Crystal record: Sr3In4O9 (R32)

This crystal was modelled from Ba3In4O9 (R32; itself a constructed crystal) by replacing Ba by Sr.

Method
The geometry is from r2SCAN (VASP, 520 eV cutoff) under symmetry constraints. Single-point runs followed with the hybrid HSE06 (VASP). Values from PBEsol (VASP) and the machine-learned potential SevenNet-l3i5 follow a separate relaxation.

Computing times, on virtual CPUs of a shared Intel Xeon server
Method | k-points | One run
r2SCAN (VASP) | 5×5×5 | 7 min on 2 CPUs
PBEsol (VASP) | 5×5×5 | 3.6 min on 2 CPUs
LAK (VASP) | 5×5×5 | 6.5 min on 2 CPUs
HSE06 (VASP) | 3×3×3 | 7.8 min on 16 CPUs
SevenNet-l3i5 | n/a | 1.3 s on 1 CPU
One run is the wall time to compute the 16-atom cell from scratch, at fixed geometry with those k-points, plus any analysis of its bands, orbitals and charges, which differs between methods.

Structure
{"space_group": "R32 (No. 155, hexagonal axes)", "abc_angstrom": [5.801, 5.801, 24.302], "angles": [90, 90, 120], "sites": [["O", "9d", 0, 0.4208, 0], ["O", "18f", 0.3481, 0.2562, 0.1101], ["In", "6c", 0, 0, 0.1581], ["In", "6c", 0, 0, 0.2818], ["Sr", "3a", 0, 0, 0], ["Sr", "6c", 0, 0, 0.4139]]}

In has 6 O at 2.14 to 2.30 Å.

Stability
At 0 K, SevenNet-l3i5 finds it unstable, with imaginary vibration at the zone centre (down to 54i cm⁻¹).

Properties
Property | r2SCAN | HSE06 | PBEsol | SevenNet-l3i5
Band gap (eV) | 2.17 | 3.00 | 1.64 | n/a
Formation energy (eV/atom) | −2.274 | n/a | −2.086 | −1.990
Volume per atom (Å³) | 14.76 | n/a | 14.64 | 15.23
Bulk modulus (GPa) | n/a | n/a | n/a | 112
Harmonic-mean electron mass (m_e) | 0.306 | n/a | 0.286 | n/a

In r2SCAN the gap is nearly direct; the valence edge is mainly O p; the conduction edge is mainly In s and O s.